Relaxed structures: amorphous Al31Si25Ti25B19 oxide

A learned potential made each cell by melting and quenching, and DFT then relaxed it at 0 K.

A cell of the glass, with its volume free (Al11B7O63Si9Ti9), relaxed in r2SCAN+rVV10:
99
Lattice="10.8279 0 0 0 10.8279 0 0 0 10.8279" pbc="T T T"
Ti 7.431 0.152 0.077
Al 0.905 5.891 0.097
Al 1.217 9.392 0.188
O 6.531 5.825 0.313
O 9.017 8.076 0.418
O 4.448 8.278 0.427
Ti 9.817 3.55 0.512
O 4.009 2.182 0.596
O 1.696 7.336 0.711
Si 7.191 4.572 1.116
B 9.466 9.114 1.139
O 8.768 10.317 1.344
O 0.249 4.857 1.401
O 10.768 9.358 1.445
Al 10.372 0.436 1.465
O 6.512 0.748 1.481
O 9.805 2.124 1.465
Ti 3.151 7.961 1.671
O 8.605 4.877 1.815
O 2.361 9.659 1.827
O 6.13 3.884 2.085
Si 3.879 2.23 2.173
Al 9.969 5.617 2.585
O 2.543 1.468 2.721
O 3.846 3.765 2.706
B 6.293 1.177 2.753
O 9.986 7.336 2.888
B 5.086 4.309 2.958
O 5.026 1.503 3.099
O 0.139 0.494 3.158
O 3.532 7.184 3.192
Ti 2.017 10.759 3.39
O 7.321 1.267 3.645
O 5.318 5.144 3.947
O 6.19 7.686 4.204
O 9.982 5.496 4.404
Al 4.773 6.71 4.351
Si 10.016 7.196 4.505
Si 10.552 1.236 4.612
O 10.248 2.79 4.642
O 3.087 9.887 4.551
O 9.29 0.359 5.112
Si 7.689 0.584 5.056
O 7.03 9.956 5.112
O 0.579 7.611 5.194
O 8.725 7.872 5.202
O 1.131 0.812 5.321
Si 7.167 8.355 5.251
Al 9.548 4.146 5.518
O 7.858 4.212 5.654
B 3.057 10.015 5.945
O 4.05 6.907 6.016
O 1.825 5.181 6.239
Ti 2.003 6.986 6.236
O 7.235 1.55 6.304
O 3.403 0.341 6.537
Al 6.839 3.312 6.634
O 2.481 9.007 6.698
O 6.584 7.973 6.752
Al 1.876 1.055 6.946
O 5.164 3.589 6.854
O 10.303 4.427 7.102
Al 5.098 7.236 7.383
O 9.778 1.444 7.595
O 1.39 2.535 7.723
Ti 1.098 4.343 7.701
B 4.304 3.333 7.849
O 7.64 10.272 7.801
O 1.454 7.203 7.903
Ti 8.136 1.212 8.108
O 1.061 10.795 8.133
O 3.451 4.428 8.245
O 7.591 3.098 8.319
Al 1.486 9.008 8.272
O 4.096 2.161 8.482
O 5.832 6.173 8.541
Ti 7.117 8.78 8.516
O 4.917 8.572 8.58
O 8.617 7.781 8.665
Ti 10.807 1.224 9.185
B 3.087 4.929 9.462
B 6.967 3.053 9.619
O 0.124 8.736 9.596
O 5.766 3.807 9.742
O 1.741 4.957 9.677
O 2.554 9.194 9.731
O 8.996 0.739 9.81
O 6.586 1.611 9.798
Si 9.721 7.647 9.825
O 10.665 2.979 9.881
Si 5.546 5.414 9.905
Si 4.203 9.205 9.923
Al 4.715 1.571 9.974
O 10.262 6.156 10.034
O 4.632 10.7 10.12
O 3.959 5.509 10.342
O 6.952 9.414 10.253
O 0.636 0.368 10.82
O 7.853 3.53 10.773

A cell of the glass, with its volume free (Al11B7O63Si9Ti9), relaxed in r2SCAN+rVV10:
99
Lattice="10.5468 0 0 0 10.5468 0 0 0 10.5468" pbc="T T T"
Ti 4.526 4.317 0.182
Al 10.022 10.541 0.248
Al 1.146 2.912 0.425
O 10.13 1.832 0.589
O 7.169 8.4 0.784
O 1.059 10.102 0.788
O 8.248 4.249 0.871
B 8.356 8.977 0.857
O 4.217 5.844 0.981
O 9.857 6.389 1.034
Si 2.953 6.838 1.137
Si 5.901 2.078 1.175
O 7.459 1.752 1.352
B 1.933 0.207 1.52
O 2.188 1.588 1.491
O 5.551 3.624 1.525
Ti 9.008 2.83 1.576
O 8.812 10.094 1.634
O 1.77 5.914 1.694
O 0.238 3.85 1.932
Si 0.224 5.5 1.97
O 5.175 1.11 2.296
O 3.523 7.709 2.441
O 2.727 10.2 2.531
O 0.869 8.292 3.125
O 9.451 1.708 3.213
Ti 3.131 1.452 3.341
O 6.691 9.75 3.427
O 10.23 5.977 3.466
Ti 8.519 10.515 3.521
O 3.842 3.1 3.6
O 8.804 8.455 3.616
Al 2.423 8.859 3.642
Si 5.761 0.512 3.732
Si 4.493 7.115 3.673
O 6.064 7.158 3.732
Si 10.203 7.572 3.827
O 3.904 5.65 4.004
O 1.54 1.428 4.155
O 7.024 1.39 4.376
O 4.338 0.501 4.484
Si 10.52 1.636 4.502
Si 4.479 4.247 4.512
Al 7.243 8.17 4.526
O 3.87 8.235 4.666
O 6.048 4.306 4.821
O 9.814 0.17 4.935
O 10.456 2.978 5.332
O 1.851 9.247 5.332
O 7.938 6.7 5.512
O 10.239 7.533 5.488
O 7.342 9.364 5.846
Al 7.039 2.355 5.887
O 3.761 3.878 6.028
B 9.265 6.653 6.003
Al 6.968 5.234 6.062
O 8.041 3.778 6.228
Al 3.08 8.282 6.279
O 2.673 6.539 6.378
O 5.437 2.216 6.48
Al 9.911 3.963 6.631
Ti 0.611 9.359 6.733
B 4.305 2.772 6.809
O 9.578 5.655 6.801
O 0.82 0.615 7.095
Ti 2.762 5.069 7.249
O 7.849 1.406 7.273
O 5.903 5.739 7.318
O 4.331 8.765 7.372
Ti 8.015 9.92 7.42
O 9.539 8.936 7.456
O 1.055 4.459 7.676
O 1.886 8.665 7.831
O 3.538 2.472 7.878
O 9.809 2.628 7.907
B 8.389 2.394 8.126
Si 0.24 1.351 8.398
O 3.85 5.35 8.641
B 5.274 5.891 8.586
O 7.085 9.228 8.707
O 7.787 3.219 8.947
B 0.621 5.052 8.96
O 0.41 6.384 8.981
Ti 3.529 8.703 8.954
O 9.661 0.432 9.106
O 5.262 7.22 9.225
O 1.434 1.766 9.409
Ti 3.423 1.691 9.521
O 8.089 6.451 9.487
O 3.542 10.432 9.525
O 5.916 4.92 9.595
Al 6.851 7.789 9.681
Al 7.651 4.728 9.853
O 0.435 4.214 9.971
Al 9.725 7.041 10.012
O 5.137 1.932 10.281
O 2.742 7.764 10.414
O 2.944 3.375 10.543
O 9.387 8.755 10.463

A cell of the glass, with its volume free (Al11B7O63Si9Ti9), relaxed in r2SCAN+rVV10:
99
Lattice="10.8284 0 0 0 10.8284 0 0 0 10.8284" pbc="T T T"
O 7.347 8.257 0.095
O 8.138 0.156 0.229
B 7.408 3.635 0.2
O 2.528 9.435 0.54
Si 8.445 9.431 0.471
Al 3.374 7.861 0.601
O 4.875 0.242 1.046
O 3.658 4.117 1.088
O 1.484 5.063 1.454
O 7.331 4.012 1.552
O 5.996 2.132 1.671
B 5.813 0.772 1.847
B 2.709 4.602 1.94
O 9.869 6.287 1.965
O 3.584 6.959 2.078
O 8.493 9.154 2.105
B 7 2.902 2.273
Al 0.099 5.181 2.726
Al 9.258 7.67 2.683
O 6.504 0.05 2.786
O 10.613 3.451 2.962
O 2.846 4.539 3.283
O 7.605 2.466 3.397
Ti 6.862 8.955 3.395
O 7.755 7.234 3.541
O 5.178 8.422 3.477
O 3.732 2.382 3.633
Si 3.782 7.569 3.55
O 2.464 8.473 3.804
B 3.653 3.688 4
O 9.205 0.732 4.071
O 10.134 8.429 4.107
Ti 9.546 2.86 4.214
O 3.658 10.689 4.186
O 0.396 5.985 4.253
Ti 7.325 0.82 4.484
O 1.014 10.584 4.497
O 8.788 4.406 4.615
Al 7.927 5.909 4.74
Si 2.383 9.828 4.669
Al 10.177 10.19 4.686
Si 4.052 1.293 4.827
O 3.898 6.659 4.891
O 7.382 9.798 4.86
O 4.319 4.101 5.103
Si 10.592 7.15 5.128
O 5.638 1.289 5.167
O 6.352 5.732 5.285
Si 4.829 5.55 5.627
O 10.735 2.299 5.684
O 9.116 6.725 5.828
O 3.028 1.541 6.036
O 8.011 1.804 6.181
O 0.636 7.695 6.291
O 2.606 9.334 6.276
Al 1.536 2.3 6.428
O 4.982 9.465 6.438
O 9.874 10.336 6.416
B 3.823 8.924 6.839
O 1.892 3.912 6.872
Ti 9.776 1.136 7.017
B 6.985 2.142 7.108
O 6.529 3.396 7.335
O 4.746 5.635 7.253
O 10.426 5.136 7.635
Al 9.203 6.361 7.609
Al 1.739 8.01 7.553
O 3.585 8.018 7.844
O 6.491 1.136 7.88
Si 1.132 4.866 7.874
Ti 5.64 10.385 7.884
O 0.879 1.603 7.967
O 2.04 6.209 8.02
O 7.702 5.633 8.135
Ti 6.212 4.845 8.402
O 9.4 7.788 8.514
O 9.127 1.103 8.618
Al 3.798 6.321 8.707
O 6.503 9.059 8.701
O 0.999 8.811 8.886
O 4.172 10.6 8.878
O 4.037 4.388 9.24
O 5.544 6.611 9.443
O 1.253 4.197 9.481
Ti 1.326 2.225 9.621
Si 10.547 8.114 9.589
Si 6.079 8.08 9.92
O 6.28 3.864 10.204
Al 9.128 1.408 10.317
O 3.08 1.801 10.287
O 2.932 6.574 10.33
O 0.146 6.731 10.301
Ti 4.389 3.296 10.514
O 0.069 1.636 10.637
O 8.455 2.975 10.577
Al 1.418 5.675 10.579
Ti 3.68 10.554 10.649
O 4.774 8.682 10.71
O 9.914 9.091 10.744

A cell of the glass, with its volume free (Al11B7O63Si9Ti9), relaxed in r2SCAN+rVV10:
99
Lattice="10.6165 0 0 0 10.6165 0 0 0 10.6165" pbc="T T T"
O 8.808 8.628 0.084
O 9.169 0.391 0.241
O 0.147 2.631 0.389
O 3.714 4.946 0.44
Ti 0.027 7.282 0.445
O 3.713 1.678 0.539
B 1.262 3.411 0.51
Ti 5.88 6.605 0.645
O 8.394 4.231 0.813
O 4.383 7.456 0.802
O 3.06 9.708 0.845
O 1.475 6.379 1.058
O 6.723 8.21 1.261
B 8.26 8.318 1.421
Ti 4.911 9.169 1.467
Si 2.551 5.305 1.603
O 1.708 3.872 1.723
O 9.018 7.12 1.818
Al 8.843 0.343 2.017
B 8.534 3.941 2.08
O 7.303 1.101 2.207
Al 3.8 1.241 2.241
O 6.067 5.788 2.214
O 0.532 8.685 2.235
Al 2.046 9.485 2.306
O 8.583 9.28 2.454
O 4.916 10.532 2.562
O 2.129 0.77 2.689
O 7.126 3.56 2.71
O 10.116 1.154 2.807
O 9.456 3.979 3.039
O 3.222 5.705 2.962
Si 6.501 2.061 3.137
O 4.853 2.383 3.078
Al 9.864 7.936 3.221
O 3.286 8.719 3.286
Si 6.534 4.944 3.476
Si 0.83 1.293 3.642
O 10.556 6.37 4.056
O 7.789 5.462 4.276
O 0.996 2.662 4.46
O 5.352 4.485 4.457
Al 3.778 5.472 4.567
O 6.609 2.009 4.744
O 0.939 0.161 4.763
Ti 9.448 4.773 4.774
O 4.804 6.984 4.823
O 9.445 8.46 4.925
Al 4.649 2.771 4.957
O 3.161 3.834 4.994
Ti 3.2 8.183 5.019
O 6.98 7.758 5.126
O 1.363 8.366 5.139
O 4.067 1.083 5.416
O 2.589 6.412 5.604
Si 1.71 3.466 5.685
B 5.905 7.082 5.659
Ti 0.67 6.709 5.76
O 0.693 4.736 5.878
Si 8.408 7.657 5.915
Ti 0.118 9.767 5.948
O 9.035 3.404 6.008
O 9.158 6.225 6.166
O 9.151 10.504 6.311
O 3.913 9.218 6.365
Al 6.576 1.815 6.472
Si 4.453 0.091 6.636
O 5.21 2.889 6.719
O 6.137 0.088 6.82
O 5.941 6.519 6.89
O 2.195 2.785 7.042
O 0.085 7.853 7.3
O 7.959 8.318 7.392
O 1.14 10.044 7.493
O 7.864 1.697 7.614
Si 8.982 2.937 7.576
Al 7.956 10.286 7.566
Al 3.775 2.632 7.761
O 3.946 0.795 8.111
O 10.277 2.19 8.229
Al 6.752 7.208 8.252
O 8.479 4.103 8.526
Si 0.382 8.972 8.451
O 9.638 9.94 8.853
O 5.765 8.407 9.024
O 4.143 3.685 9.074
O 7.399 10.136 9.335
B 6.146 9.543 9.6
O 7.041 6.177 9.704
O 1.585 0.615 9.812
Ti 10.567 1.327 9.778
O 0.904 8.415 9.844
Al 8.508 5.091 9.916
O 1.975 3.691 9.984
B 3.311 4.104 10.026
O 9.907 6.121 9.986
B 8.77 9.866 10.04
Ti 3.361 0.353 10.079
O 5.288 10.184 10.463

A cell of the glass, with its volume free (Al12B6O63Si9Ti9), relaxed in r2SCAN+rVV10:
99
Lattice="10.7219 0 0 0 10.7219 0 0 0 10.7219" pbc="T T T"
O 4.723 7.073 0.033
Ti 2.645 3.177 0.066
O 7.217 6.238 0.143
O 4.933 0.461 0.442
Ti 0.125 0.688 0.524
O 8.988 8.327 0.481
O 3.279 9.109 0.595
O 7.527 0.509 0.683
Al 3.335 0.199 1.074
Si 8.07 7.173 1.158
Si 3.716 7.603 1.171
O 3.085 1.953 1.369
Al 1.667 5.35 1.432
O 2.298 6.922 1.361
O 1.416 10.709 1.575
O 3.028 4.266 1.74
O 9.793 0.943 1.995
O 7.012 8.024 2.037
O 9.028 6.329 2.12
Al 7.298 0.785 2.339
O 0.405 4.866 2.48
O 4.469 7.829 2.581
O 7.45 2.423 2.851
Al 3.078 2.929 2.897
O 3.389 10.707 2.946
B 9.631 0.057 3.016
Si 5.96 7.595 3.186
O 5.967 0.17 3.252
Si 9.913 5.572 3.254
O 8.362 10.388 3.305
Al 1.623 0.218 3.388
O 1.608 2.02 3.59
O 6.203 6.051 3.608
O 10.666 10.36 3.776
Si 4.599 0.595 3.879
O 4.386 2.233 3.963
O 8.959 4.507 4.018
Ti 7.781 3.236 4.346
O 10.444 6.523 4.426
O 6.264 8.477 4.493
B 1.463 2.985 4.626
O 2.575 3.841 4.552
Al 7.654 9.476 4.708
O 6.167 4.079 4.939
B 5.993 5.56 4.912
O 1.802 10.282 5.101
O 9.143 8.778 5.329
O 4.353 10.649 5.333
O 4.533 5.707 5.357
O 0.483 3.027 5.49
Ti 4.322 3.876 5.48
O 8.402 2.143 5.623
Al 10.691 9.828 5.575
Al 9.968 7.313 5.847
O 3.358 8.128 5.849
Si 3.137 9.736 5.889
O 6.682 6.203 6.029
O 7.455 10.681 5.954
O 9.957 0.528 6.427
B 8.43 0.959 6.429
O 0.58 8.373 6.452
Ti 4.998 7.263 6.744
Al 0.122 2.055 6.865
O 5.658 8.891 7.108
O 4.547 3.54 7.151
O 9.132 6.377 7.222
O 1.739 1.659 7.467
Al 7.439 5.642 7.522
O 2.813 9.898 7.475
Ti 2.138 7.77 7.645
Ti 6.274 10.56 7.569
O 4.815 0.912 7.706
O 7.966 1.153 7.781
O 3.689 6.817 7.898
O 0.948 6.364 7.956
O 9.987 2.971 8.107
O 7.198 3.998 8.1
Ti 3.071 0.939 8.342
O 6.27 6.584 8.492
Si 10.175 6.527 8.553
Al 8.078 2.604 8.804
Al 5.322 3.331 8.808
O 9.902 8.041 9.044
O 6.521 10.158 9.291
O 3.645 2.56 9.392
O 2.023 8.377 9.396
O 6.423 2.098 9.595
O 9.749 5.386 9.58
Ti 10.43 3.642 9.79
O 5.161 4.657 9.939
O 2.53 10.714 9.947
Si 5.815 6.12 10.02
B 2.57 9.336 10.119
B 9.69 8.808 10.154
O 10.232 10.077 10.2
Si 6.304 0.626 10.398
O 9.004 2.826 10.379
O 0.953 2.181 10.459
O 1.399 4.584 10.548

A cell of the glass, with its volume free (Al11B7O63Si9Ti9), relaxed in r2SCAN+rVV10:
99
Lattice="10.6996 0 0 0 10.6996 0 0 0 10.6996" pbc="T T T"
O 1.44 1.532 0.01
O 0.686 4.546 0.19
Al 0.443 9.183 0.185
O 3.095 5.908 0.348
O 0.411 7.349 0.636
Si 9.972 4.393 0.933
B 1.652 0.856 1.125
O 6.502 5.167 1.062
Si 8.125 8.909 1.137
O 5.651 7.967 1.166
O 3.004 3.595 1.362
O 9.705 9.09 1.431
O 9.721 2.901 1.504
O 1.246 10.309 1.513
O 8.085 7.332 1.756
Si 3.188 5.197 1.852
Al 9.906 7.288 2.008
O 2.534 1.372 2.127
O 7.264 9.809 2.132
B 8.667 2.3 2.169
O 7.451 2.934 2.23
O 10.009 5.417 2.232
Ti 6.219 6.612 2.19
B 3.184 2.641 2.519
O 3.862 9.595 2.473
O 4.617 5.322 2.587
Al 5.591 9.337 2.582
O 4.596 2.47 2.747
O 1.994 5.767 2.731
O 8.859 1.098 2.757
Ti 6.046 3.763 3.009
Ti 2.587 10.443 3.234
O 2.479 3.208 3.65
Al 0.487 5.671 3.573
O 5.612 7.879 3.639
O 10.473 7.308 3.75
O 6.057 0.048 3.774
O 6.867 5.411 3.815
Ti 8.126 10.624 3.951
O 3.435 0.787 4.422
O 0.614 1.17 4.439
Ti 5.143 1.395 4.464
O 9.959 9.931 4.55
O 6.089 3.006 4.61
O 7.902 8.75 4.598
B 0.446 10.546 4.713
O 0.216 4.455 4.823
O 1.608 9.716 4.809
Ti 1.305 2.805 4.918
B 5.462 7.947 5.028
Ti 9.37 8.138 5.289
O 8.066 0.996 5.369
Si 7.098 5.798 5.411
O 8.727 6.15 5.541
O 4.712 8.915 5.584
O 6.088 6.999 5.782
Al 9.723 4.734 6.203
O 5.407 0.736 6.253
O 2.159 2.597 6.431
O 9.327 3.071 6.508
O 6.939 4.715 6.551
O 2.509 5.264 6.601
O 1.47 7.664 6.594
Al 1.955 9.313 6.589
Si 8.423 1.761 6.785
O 9.449 8.79 6.977
Al 5.083 9.847 7.043
O 0.762 10.392 7.193
O 4.815 2.82 7.333
Si 1.415 6.238 7.308
B 5.651 1.626 7.375
O 6.987 2.195 7.439
O 10.663 5.578 7.381
Ti 3.176 3.78 7.47
O 9.109 0.66 7.741
O 3.372 9.574 7.744
Al 6.072 4.03 7.883
Si 10.055 10.038 7.93
O 6.229 8.904 7.976
O 4.609 5.08 8.312
O 5.346 0.703 8.465
O 1.974 6.393 8.885
O 2.427 3.709 9.048
Al 3.727 6.116 9.344
O 6.818 3.899 9.433
O 4.293 7.768 9.432
Si 3.388 9.155 9.383
O 10.209 9.641 9.469
B 4.641 0.797 9.641
O 6.943 6.517 9.553
Ti 6.28 8.196 9.565
O 1.988 8.961 10.019
O 4.374 10.206 10.148
O 4.182 1.907 10.197
Si 7.29 5.111 10.323
O 7.622 9.137 10.344
Al 2.671 2.739 10.454
Al 1.317 6.118 10.526
O 8.87 5.001 10.634
